Relaxed structures from a DFT study of AlH2Cl adsorbed on Ir(111)

They can include metastable forms and reference structures, such as a clean host or a free molecule. Learned potentials proposed many of the starting structures, and made any amorphous part.

A slab (AlClH2Ir96), relaxed in rev-vdW-DF2 with the first 64 atoms held:
100
Lattice="10.9144 0 0 -5.4572 9.4522 0 0 0 30" pbc="T T F"
Ir 1.364 0.788 6
Ir 4.093 0.788 6
Ir 6.822 0.788 6
Ir 9.55 0.788 6
Ir 0 3.151 6
Ir 2.729 3.151 6
Ir 5.457 3.151 6
Ir 8.186 3.151 6
Ir -1.364 5.514 6
Ir 1.364 5.514 6
Ir 4.093 5.514 6
Ir 6.822 5.514 6
Ir -2.729 7.877 6
Ir 0 7.877 6
Ir 2.729 7.877 6
Ir 5.457 7.877 6
Ir 0 0 8.228
Ir 2.729 0 8.228
Ir 5.457 0 8.228
Ir 8.186 0 8.228
Ir -1.364 2.363 8.228
Ir 1.364 2.363 8.228
Ir 4.093 2.363 8.228
Ir 6.822 2.363 8.228
Ir -2.729 4.726 8.228
Ir 0 4.726 8.228
Ir 2.729 4.726 8.228
Ir 5.457 4.726 8.228
Ir -4.093 7.089 8.228
Ir -1.364 7.089 8.228
Ir 1.364 7.089 8.228
Ir 4.093 7.089 8.228
Ir 0 1.575 10.456
Ir 2.729 1.575 10.456
Ir 5.457 1.575 10.456
Ir 8.186 1.575 10.456
Ir -1.364 3.938 10.456
Ir 1.364 3.938 10.456
Ir 4.093 3.938 10.456
Ir 6.822 3.938 10.456
Ir -2.729 6.301 10.456
Ir 0 6.301 10.456
Ir 2.729 6.301 10.456
Ir 5.457 6.301 10.456
Ir -4.093 8.665 10.456
Ir -1.364 8.665 10.456
Ir 1.364 8.665 10.456
Ir 4.093 8.665 10.456
Ir 1.364 0.788 12.684
Ir 4.093 0.788 12.684
Ir 6.822 0.788 12.684
Ir 9.55 0.788 12.684
Ir 0 3.151 12.684
Ir 2.729 3.151 12.684
Ir 5.457 3.151 12.684
Ir 8.186 3.151 12.684
Ir -1.364 5.514 12.684
Ir 1.364 5.514 12.684
Ir 4.093 5.514 12.684
Ir 6.822 5.514 12.684
Ir -2.729 7.877 12.684
Ir 0 7.877 12.684
Ir 2.729 7.877 12.684
Ir 5.457 7.877 12.684
Ir -0.004 0.007 14.902
Ir 5.468 0.001 14.892
Ir 8.193 0.005 14.9
Ir 1.356 2.358 14.899
Ir 4.104 2.36 14.899
Ir 6.838 2.363 14.939
Ir 9.54 2.361 14.927
Ir 0.008 4.719 14.875
Ir 2.73 4.72 14.899
Ir 5.473 4.715 14.923
Ir 8.185 4.707 14.925
Ir -4.086 7.08 14.899
Ir -1.363 7.079 14.894
Ir 1.366 7.089 14.904
Ir 4.095 7.09 14.902
Ir -2.727 9.449 14.896
Ir 5.429 1.549 17.073
Ir 0.036 1.558 17.094
Ir 2.734 1.564 17.078
Ir 1.375 3.934 17.075
Ir 4.075 3.927 17.076
Ir -1.323 3.955 17.114
Ir -2.712 6.319 17.075
Ir 0.006 6.288 17.077
Ir 2.733 6.29 17.079
Ir 5.457 6.313 17.074
Ir 1.359 8.634 17.073
Ir 4.112 8.634 17.076
Ir -4.083 8.657 17.081
Ir -1.357 8.654 17.078
Ir 8.186 1.519 17.216
Ir 6.801 3.952 17.161
H 8.022 1.144 18.792
Al 8.831 2.949 19.237
Cl 6.831 3.971 19.641
H -1.38 2.622 20.614

A slab (AlClH2Ir96), relaxed in rev-vdW-DF2 with the first 64 atoms held:
100
Lattice="10.9144 0 0 -5.4572 9.4522 0 0 0 30" pbc="T T F"
Ir 1.364 0.788 6
Ir 4.093 0.788 6
Ir 6.822 0.788 6
Ir 9.55 0.788 6
Ir 0 3.151 6
Ir 2.729 3.151 6
Ir 5.457 3.151 6
Ir 8.186 3.151 6
Ir -1.364 5.514 6
Ir 1.364 5.514 6
Ir 4.093 5.514 6
Ir 6.822 5.514 6
Ir -2.729 7.877 6
Ir 0 7.877 6
Ir 2.729 7.877 6
Ir 5.457 7.877 6
Ir 0 0 8.228
Ir 2.729 0 8.228
Ir 5.457 0 8.228
Ir 8.186 0 8.228
Ir -1.364 2.363 8.228
Ir 1.364 2.363 8.228
Ir 4.093 2.363 8.228
Ir 6.822 2.363 8.228
Ir -2.729 4.726 8.228
Ir 0 4.726 8.228
Ir 2.729 4.726 8.228
Ir 5.457 4.726 8.228
Ir -4.093 7.089 8.228
Ir -1.364 7.089 8.228
Ir 1.364 7.089 8.228
Ir 4.093 7.089 8.228
Ir 0 1.575 10.456
Ir 2.729 1.575 10.456
Ir 5.457 1.575 10.456
Ir 8.186 1.575 10.456
Ir -1.364 3.938 10.456
Ir 1.364 3.938 10.456
Ir 4.093 3.938 10.456
Ir 6.822 3.938 10.456
Ir -2.729 6.301 10.456
Ir 0 6.301 10.456
Ir 2.729 6.301 10.456
Ir 5.457 6.301 10.456
Ir -4.093 8.665 10.456
Ir -1.364 8.665 10.456
Ir 1.364 8.665 10.456
Ir 4.093 8.665 10.456
Ir 1.364 0.788 12.684
Ir 4.093 0.788 12.684
Ir 6.822 0.788 12.684
Ir 9.55 0.788 12.684
Ir 0 3.151 12.684
Ir 2.729 3.151 12.684
Ir 5.457 3.151 12.684
Ir 8.186 3.151 12.684
Ir -1.364 5.514 12.684
Ir 1.364 5.514 12.684
Ir 4.093 5.514 12.684
Ir 6.822 5.514 12.684
Ir -2.729 7.877 12.684
Ir 0 7.877 12.684
Ir 2.729 7.877 12.684
Ir 5.457 7.877 12.684
Ir 1.366 2.35 14.892
Ir 4.099 2.35 14.886
Ir -1.352 2.354 14.903
Ir 6.821 2.354 14.896
Ir -2.724 4.73 14.899
Ir 0.005 4.721 14.899
Ir 2.733 4.719 14.895
Ir 5.461 4.725 14.906
Ir -4.081 7.099 14.909
Ir -1.368 7.105 14.922
Ir 1.364 7.086 14.895
Ir 4.103 7.086 14.893
Ir -5.439 9.445 14.913
Ir -2.728 9.449 14.946
Ir -0.012 9.443 14.919
Ir 2.737 9.448 14.9
Ir -0.005 1.583 17.086
Ir 2.742 1.621 17.12
Ir 5.48 1.586 17.071
Ir 8.193 1.568 17.079
Ir -1.355 3.926 17.079
Ir 1.377 3.935 17.077
Ir 4.1 3.927 17.079
Ir 6.834 3.924 17.081
Ir -2.717 6.255 17.073
Ir 0.022 6.27 17.074
Ir 2.738 6.289 17.077
Ir 5.454 6.268 17.075
Ir 1.396 8.654 17.071
Ir 4.078 8.651 17.074
Ir -4.132 8.623 17.221
Ir -1.316 8.638 17.163
H -4.339 8.28 18.799
Al 2.291 0.42 19.23
Cl -1.291 8.642 19.639
H 1.671 0.871 20.612

A slab (AlClH2Ir96), relaxed in rev-vdW-DF2 with the first 64 atoms held:
100
Lattice="10.9144 0 0 -5.4572 9.4522 0 0 0 30" pbc="T T F"
Ir 1.364 0.788 6
Ir 4.093 0.788 6
Ir 6.822 0.788 6
Ir 9.55 0.788 6
Ir 0 3.151 6
Ir 2.729 3.151 6
Ir 5.457 3.151 6
Ir 8.186 3.151 6
Ir -1.364 5.514 6
Ir 1.364 5.514 6
Ir 4.093 5.514 6
Ir 6.822 5.514 6
Ir -2.729 7.877 6
Ir 0 7.877 6
Ir 2.729 7.877 6
Ir 5.457 7.877 6
Ir 0 0 8.228
Ir 2.729 0 8.228
Ir 5.457 0 8.228
Ir 8.186 0 8.228
Ir -1.364 2.363 8.228
Ir 1.364 2.363 8.228
Ir 4.093 2.363 8.228
Ir 6.822 2.363 8.228
Ir -2.729 4.726 8.228
Ir 0 4.726 8.228
Ir 2.729 4.726 8.228
Ir 5.457 4.726 8.228
Ir -4.093 7.089 8.228
Ir -1.364 7.089 8.228
Ir 1.364 7.089 8.228
Ir 4.093 7.089 8.228
Ir 0 1.575 10.456
Ir 2.729 1.575 10.456
Ir 5.457 1.575 10.456
Ir 8.186 1.575 10.456
Ir -1.364 3.938 10.456
Ir 1.364 3.938 10.456
Ir 4.093 3.938 10.456
Ir 6.822 3.938 10.456
Ir -2.729 6.301 10.456
Ir 0 6.301 10.456
Ir 2.729 6.301 10.456
Ir 5.457 6.301 10.456
Ir -4.093 8.665 10.456
Ir -1.364 8.665 10.456
Ir 1.364 8.665 10.456
Ir 4.093 8.665 10.456
Ir 1.364 0.788 12.684
Ir 4.093 0.788 12.684
Ir 6.822 0.788 12.684
Ir 9.55 0.788 12.684
Ir 0 3.151 12.684
Ir 2.729 3.151 12.684
Ir 5.457 3.151 12.684
Ir 8.186 3.151 12.684
Ir -1.364 5.514 12.684
Ir 1.364 5.514 12.684
Ir 4.093 5.514 12.684
Ir 6.822 5.514 12.684
Ir -2.729 7.877 12.684
Ir 0 7.877 12.684
Ir 2.729 7.877 12.684
Ir 5.457 7.877 12.684
Ir 0.005 0.001 14.904
Ir 8.192 0.008 14.902
Ir -1.368 2.379 14.914
Ir 1.364 2.361 14.894
Ir 4.104 2.36 14.892
Ir 6.839 2.378 14.918
Ir -2.725 4.723 14.935
Ir -0.013 4.716 14.914
Ir 2.732 4.719 14.907
Ir 5.479 4.719 14.915
Ir -1.359 7.068 14.895
Ir 1.36 7.078 14.901
Ir 4.104 7.08 14.904
Ir 6.824 7.073 14.892
Ir -2.724 9.445 14.893
Ir 0.005 9.451 14.903
Ir 0.026 1.537 17.078
Ir 5.456 1.541 17.075
Ir 8.2 1.529 17.078
Ir 2.743 1.561 17.075
Ir 1.403 3.928 17.076
Ir 4.082 3.924 17.073
Ir 0.027 6.309 17.079
Ir 2.738 6.295 17.081
Ir 5.451 6.314 17.081
Ir -2.722 6.368 17.12
Ir -4.077 8.659 17.075
Ir -1.352 8.658 17.079
Ir 1.378 8.65 17.081
Ir 4.103 8.652 17.08
Ir -1.282 3.889 17.224
Ir 6.768 3.895 17.222
H -1.002 3.684 18.81
H 6.501 3.691 18.812
Al -2.708 4.849 19.039
Cl -2.708 4.927 21.13

A slab (AlClH2Ir96), relaxed in rev-vdW-DF2 with the first 64 atoms held:
100
Lattice="10.9144 0 0 -5.4572 9.4522 0 0 0 30" pbc="T T F"
Ir 1.364 0.788 6
Ir 4.093 0.788 6
Ir 6.822 0.788 6
Ir 9.55 0.788 6
Ir 0 3.151 6
Ir 2.729 3.151 6
Ir 5.457 3.151 6
Ir 8.186 3.151 6
Ir -1.364 5.514 6
Ir 1.364 5.514 6
Ir 4.093 5.514 6
Ir 6.822 5.514 6
Ir -2.729 7.877 6
Ir 0 7.877 6
Ir 2.729 7.877 6
Ir 5.457 7.877 6
Ir 0 0 8.228
Ir 2.729 0 8.228
Ir 5.457 0 8.228
Ir 8.186 0 8.228
Ir -1.364 2.363 8.228
Ir 1.364 2.363 8.228
Ir 4.093 2.363 8.228
Ir 6.822 2.363 8.228
Ir -2.729 4.726 8.228
Ir 0 4.726 8.228
Ir 2.729 4.726 8.228
Ir 5.457 4.726 8.228
Ir -4.093 7.089 8.228
Ir -1.364 7.089 8.228
Ir 1.364 7.089 8.228
Ir 4.093 7.089 8.228
Ir 0 1.575 10.456
Ir 2.729 1.575 10.456
Ir 5.457 1.575 10.456
Ir 8.186 1.575 10.456
Ir -1.364 3.938 10.456
Ir 1.364 3.938 10.456
Ir 4.093 3.938 10.456
Ir 6.822 3.938 10.456
Ir -2.729 6.301 10.456
Ir 0 6.301 10.456
Ir 2.729 6.301 10.456
Ir 5.457 6.301 10.456
Ir -4.093 8.665 10.456
Ir -1.364 8.665 10.456
Ir 1.364 8.665 10.456
Ir 4.093 8.665 10.456
Ir 1.364 0.788 12.684
Ir 4.093 0.788 12.684
Ir 6.822 0.788 12.684
Ir 9.55 0.788 12.684
Ir 0 3.151 12.684
Ir 2.729 3.151 12.684
Ir 5.457 3.151 12.684
Ir 8.186 3.151 12.684
Ir -1.364 5.514 12.684
Ir 1.364 5.514 12.684
Ir 4.093 5.514 12.684
Ir 6.822 5.514 12.684
Ir -2.729 7.877 12.684
Ir 0 7.877 12.684
Ir 2.729 7.877 12.684
Ir 5.457 7.877 12.684
Ir 5.458 -0.001 14.903
Ir 8.187 0.01 14.901
Ir 1.367 2.362 14.893
Ir 4.102 2.365 14.893
Ir 6.835 2.381 14.917
Ir 9.545 2.369 14.89
Ir -2.723 4.723 14.938
Ir -0.008 4.728 14.89
Ir 2.733 4.723 14.905
Ir 5.48 4.724 14.914
Ir -4.08 7.07 14.914
Ir -1.373 7.069 14.917
Ir 1.356 7.083 14.901
Ir 4.104 7.083 14.905
Ir -5.452 9.45 14.905
Ir -2.726 9.443 14.893
Ir 8.206 1.546 17.081
Ir 0.013 1.568 17.079
Ir 2.739 1.569 17.073
Ir 5.454 1.551 17.074
Ir -1.28 3.89 17.124
Ir 1.378 3.931 17.079
Ir 4.072 3.931 17.075
Ir 0.035 6.299 17.081
Ir 2.733 6.299 17.08
Ir 5.43 6.317 17.079
Ir -4.097 8.686 17.076
Ir -1.344 8.679 17.074
Ir 1.376 8.658 17.079
Ir 4.097 8.662 17.08
Ir 6.765 3.901 17.215
Ir -2.725 6.369 17.215
H 6.461 3.772 18.807
H -2.765 6.697 18.807
Al -2.598 4.65 19.035
Cl -2.541 4.618 21.126
